Relaxed point defects in Cd2Nb2O7 (Fd-3m)

Each is one defect in a periodic cell, named by the atoms that it adds and removes. Nearby atoms may have rearranged, and its site needn't be the most stable one. Unless it was free, the lattice is the bulk crystal's, which may come from another functional.

One interstitial Na atom (Cd16NaNb16O56, charge +1), loosely relaxed in r2SCAN:
89
Lattice="0 10.3888 0 -10.3888 0 0 0 0 10.3888" pbc="T T T"
Nb -0.154 5.073 0.229
O -1.485 3.767 0.641
O -6.589 8.891 0.719
O -2.002 1.161 1.059
O -4.064 3.192 1.052
O -7.122 6.291 1.119
O -9.149 8.467 1.182
O -9.063 1.253 1.284
O -3.936 6.521 1.279
O -4.01 9.584 1.325
O -5.947 1.087 1.414
O -9.243 4.422 1.519
O -0.758 6.389 1.522
O -1.363 9.01 1.849
O -6.689 3.73 1.886
Nb -5.273 2.568 2.421
Nb -2.713 10.338 2.502
Na -2.333 2.868 2.557
Nb -7.765 5.289 2.647
Cd -5.238 7.796 2.584
Nb -10.319 7.929 2.578
Cd -7.77 10.32 2.55
Cd -10.004 2.635 2.774
Cd -2.542 5.575 2.752
O -3.813 1.371 3.231
O -8.982 6.609 3.363
O -1.181 0.851 3.639
O -4.343 3.974 3.667
O -6.309 5.929 3.72
O -9.607 9.234 3.805
O -6.462 9.121 3.909
O -6.295 1.903 4.036
O -1.198 4.013 3.967
O -3.273 9.205 3.974
O -8.411 4.006 4.069
O -1.154 7.174 4.057
O -8.937 1.367 4.446
O -3.802 6.618 4.44
Cd -5.105 0.073 5.13
Nb -0.097 0.176 5.08
Nb -5.037 5.111 5.071
Nb -7.643 2.593 5.223
Cd -10.288 5.295 5.203
Cd -7.817 7.898 5.199
Nb -2.525 7.855 5.242
Cd -2.483 2.753 5.428
O -6.292 3.928 5.946
O -1.316 9.324 5.917
O -0.596 1.591 6.268
O -3.635 4.603 6.287
O -5.86 6.559 6.277
O -9.084 9.742 6.351
O -3.865 1.348 6.482
O -9.047 6.56 6.517
O -3.88 8.625 6.531
O -7.031 1.358 6.633
O -8.875 3.388 6.65
O -1.852 6.725 6.692
O -1.148 4.114 7.133
O -6.53 9.137 7.111
Nb -5.262 7.787 7.61
Nb -7.965 0.005 7.747
Cd -7.711 5.185 7.718
Cd -5.257 2.549 7.797
Nb -10.298 2.775 7.792
Cd -0.02 7.784 7.834
Cd -2.639 10.334 7.757
Nb -2.603 5.315 7.898
O -9.252 1.22 8.541
O -4.066 6.411 8.497
O -1.425 1.836 8.804
O -3.412 3.807 8.877
O -6.641 6.992 8.89
O -8.605 8.976 8.98
O -6.503 3.881 9.094
O -1.327 9.1 9.093
O -6.699 0.68 9.231
O -4.524 8.934 9.151
O -9.68 3.787 9.298
O -1.46 5.935 9.307
O -4.061 1.156 9.529
O -9.267 6.376 9.698
Nb -2.72 2.403 10.09
Nb -7.895 7.609 10.21
Nb -5.394 10.191 10.314
Cd -0.033 0.026 10.37
Cd -7.829 2.581 10.355
Cd -5.182 5.18 10.356
Cd -2.675 7.836 10.361

F in place of one O atom (Cd16FNb16O55, charge +1), loosely relaxed in r2SCAN:
88
Lattice="0 10.3888 0 -10.3888 0 0 0 0 10.3888" pbc="T T T"
Cd -2.604 7.722 0.049
Cd -0.194 10.274 0.029
Nb -5.097 0.029 0.065
Nb -2.488 2.619 0.088
Nb -10.292 5.269 0.059
Nb -7.874 7.949 0.059
O -6.7 9.364 0.688
O -1.112 3.811 0.803
O -5.913 1.558 0.981
O -8.868 4.42 1.043
O -7.085 6.664 1.229
O -9.304 8.704 1.165
F -9.04 1.322 1.258
O -3.915 6.457 1.329
O -0.791 6.48 1.26
O -3.705 3.211 1.436
O -1.683 1.252 1.513
O -4.101 9.647 1.512
O -6.323 4.091 1.738
O -1.533 8.984 1.872
Nb -5.26 2.621 2.582
Nb -7.703 5.244 2.595
Nb -0.104 7.823 2.648
Nb -2.617 0.044 2.71
Cd -0.067 2.69 2.672
Cd -2.655 5.187 2.657
Cd -5.14 7.777 2.66
Cd -7.821 10.321 2.696
O -9.079 6.554 3.02
O -4.092 1.204 3.322
O -6.755 1.891 3.584
O -8.618 3.961 3.71
O -6.468 5.981 3.841
O -9.681 9.141 3.79
O -4.581 3.848 3.907
O -1.258 6.984 3.933
O -6.461 9.063 3.915
O -1.401 3.913 3.973
O -3.343 9.022 4.023
O -1.539 0.641 4.183
O -9.3 1.36 4.273
O -3.847 6.406 4.503
Nb -7.894 2.619 5.128
Cd -0.058 5.186 5.225
Cd -5.194 10.377 5.219
Nb -10.342 0.009 5.289
Cd -2.623 2.584 5.28
Nb -5.175 5.192 5.268
Cd -7.724 7.824 5.251
Nb -2.589 7.785 5.27
O -6.688 3.985 5.741
O -1.106 8.883 5.912
O -7.049 1.317 6.247
O -9.29 3.257 6.284
O -8.863 9.708 6.324
O -9.088 6.504 6.429
O -3.869 1.233 6.526
O -4.025 4.324 6.545
O -1.855 6.293 6.494
O -5.957 6.507 6.468
O -0.62 1.071 6.73
O -3.721 8.408 6.692
O -6.333 9.148 6.986
O -1.47 3.645 7.126
Nb -7.676 0.1 7.801
Cd -5.12 2.598 7.8
Nb -2.615 5.16 7.84
Cd -7.79 5.278 7.755
Cd -10.333 7.796 7.78
Cd -2.591 10.341 7.824
Nb -10.373 2.636 7.885
Nb -5.252 7.803 7.87
O -8.734 1.583 8.476
O -4.047 6.295 8.519
O -6.16 0.71 8.828
O -9.662 4.113 8.87
O -6.427 4.001 8.956
O -6.671 7.167 9.019
O -1.364 8.967 9.049
O -8.551 9.242 8.957
O -3.31 3.692 9.138
O -1.406 5.741 9.165
O -0.988 1.785 9.323
O -4.495 8.908 9.276
O -9.235 6.687 9.632
O -3.553 1.049 9.813
Cd -7.657 2.752 10.3
Cd -5.232 5.267 10.362

F in place of one O atom (Cd16FNb16O55, charge -1), loosely relaxed in r2SCAN:
88
Lattice="0 10.3888 0 -10.3888 0 0 0 0 10.3888" pbc="T T T"
Cd -7.764 2.595 0.005
Cd -10.35 10.272 0.036
Nb -2.538 2.519 0.062
Nb -10.304 5.201 0.087
O -1.255 3.807 0.707
O -6.613 9.191 0.738
O -7.053 6.47 1.23
O -3.922 6.494 1.24
O -9.224 8.454 1.158
O -1.935 1.163 1.252
O -9.081 1.291 1.272
F -5.936 1.339 1.259
O -3.886 3.298 1.299
O -9.016 4.465 1.271
O -0.788 6.389 1.363
O -4.024 9.663 1.376
O -6.469 3.862 1.828
O -1.427 8.975 1.839
Cd -2.554 5.213 2.543
Cd -7.815 0.012 2.629
Cd -5.186 7.805 2.567
Cd -10.302 2.562 2.692
Nb -5.093 2.705 2.749
Nb -7.656 5.171 2.68
Nb -0.001 7.756 2.658
Nb -2.578 10.267 2.707
O -3.929 1.267 3.276
O -9.015 6.533 3.255
O -1.308 0.742 3.84
O -6.525 1.85 3.817
O -6.369 6.012 3.832
O -9.652 9.189 3.765
O -8.519 3.947 3.874
O -1.281 3.893 3.874
O -6.501 9.087 3.894
O -4.436 3.926 3.967
O -1.243 7.114 3.984
O -3.429 9.059 3.977
O -3.716 6.368 4.21
O -9.119 1.378 4.454
Cd -5.196 0.038 5.18
Nb -7.725 2.621 5.248
Cd -2.55 2.64 5.238
Cd -0.036 5.186 5.208
Cd -7.839 7.821 5.176
Nb -10.372 10.37 5.237
Nb -5.055 5.433 5.339
Nb -2.737 7.674 5.339
O -6.469 3.962 5.773
O -1.264 9.069 5.839
O -0.777 1.323 6.439
O -9.168 6.53 6.445
O -9.001 9.693 6.399
O -7.03 1.35 6.516
O -3.91 1.363 6.456
O -9.088 3.379 6.486
O -3.936 4.419 6.52
O -6.269 6.436 6.53
O -1.806 6.504 6.561
O -3.711 8.776 6.674
O -1.329 3.895 7.014
O -6.379 9.138 6.961
Nb -5.079 7.642 7.562
Cd -2.547 0.077 7.762
Nb -10.334 2.553 7.798
Cd -5.165 2.633 7.798
Cd -7.858 5.233 7.778
Cd -0.027 7.777 7.8
Nb -7.668 10.3 7.818
Nb -2.543 5.122 7.879
O -9.07 1.281 8.422
O -3.983 6.413 8.564
O -1.337 1.843 9.028
O -6.518 7.18 9.003
O -8.56 9.073 8.994
O -3.343 3.843 9.091
O -9.76 3.886 9.075
O -6.524 3.905 9.062
O -4.49 8.958 9.111
O -1.301 9.086 9.085
O -6.535 0.735 9.152
O -1.365 5.923 9.159
O -3.93 1.261 9.633
O -9.105 6.458 9.591
Nb -5.091 10.239 10.291
Cd -5.189 5.172 10.354
Cd -2.561 7.73 10.368
Nb -7.733 7.766 10.371

One Cd vacancy (Cd15Nb16O56, net moment 2 μB), relaxed in r2SCAN:
87
Lattice="0 10.3888 0 -10.3888 0 0 0 0 10.3888" pbc="T T T"
Nb -5.194 0 0
Nb -2.584 2.584 0
Cd -5.194 5.194 0
Nb 0 5.194 0
Nb -7.805 7.805 0
Cd -2.667 7.721 0.085
O -1.293 3.892 0.721
O -6.497 9.096 0.721
O -5.9 1.292 1.292
O -3.924 3.313 1.281
O -9.097 4.489 1.292
O -7.076 6.465 1.281
O -3.927 6.462 1.347
O -0.721 6.497 1.293
O -3.892 9.667 1.293
O -1.927 1.362 1.362
O -9.027 8.461 1.362
O -8.84 1.549 1.549
O -6.517 3.872 1.874
O -1.362 9.027 1.927
Nb -2.584 0 2.584
Nb -5.193 2.59 2.59
Nb -7.799 5.196 2.59
Cd -2.624 5.194 2.624
Cd -5.194 7.765 2.624
Nb 0 7.805 2.584
Cd -0.085 2.667 2.667
Cd -7.721 10.304 2.667
O -3.924 1.281 3.313
O -9.108 6.465 3.313
O -1.293 0.721 3.892
O -6.517 1.874 3.872
O -8.515 3.872 3.872
O -4.491 3.895 3.895
O -1.347 3.927 3.927
O -6.494 5.898 3.895
O -1.281 7.076 3.924
O -6.462 9.041 3.927
O -9.667 9.096 3.892
O -3.313 9.108 3.924
O -9.097 1.292 4.489
O -3.895 6.494 4.491
Cd -5.194 0 5.194
Nb 0 0 5.194
Nb -7.799 2.59 5.196
Cd -2.624 2.624 5.194
Nb -5.194 5.194 5.194
Cd 0 5.194 5.194
Cd -7.765 7.765 5.194
Nb -2.59 7.799 5.193
O -6.494 3.895 5.898
O -1.292 9.097 5.9
O -7.076 1.281 6.465
O -3.927 1.347 6.462
O -0.721 1.293 6.497
O -9.108 3.313 6.465
O -3.895 4.491 6.494
O -9.041 6.462 6.462
O -5.898 6.494 6.494
O -1.874 6.517 6.517
O -3.872 8.515 6.517
O -9.096 9.667 6.497
O -1.281 3.924 7.076
O -6.465 9.108 7.076
Cd -2.667 0.085 7.721
Cd -10.304 7.721 7.721
Nb -7.805 0 7.805
Cd -5.194 2.624 7.765
Nb 0 2.584 7.805
Cd -7.765 5.194 7.765
Nb -2.59 5.193 7.799
Nb -5.196 7.799 7.799
O -9.027 1.362 8.461
O -3.872 6.517 8.515
O -1.549 8.84 8.84
O -1.362 1.927 9.027
O -6.462 3.927 9.041
O -8.461 9.027 9.027
O -6.497 0.721 9.096
O -9.667 3.892 9.096
O -3.313 3.924 9.108
O -1.292 5.9 9.097
O -6.465 7.076 9.108
O -4.489 9.097 9.097
O -3.892 1.293 9.667
O -9.096 6.497 9.667
Cd -7.721 2.667 10.304
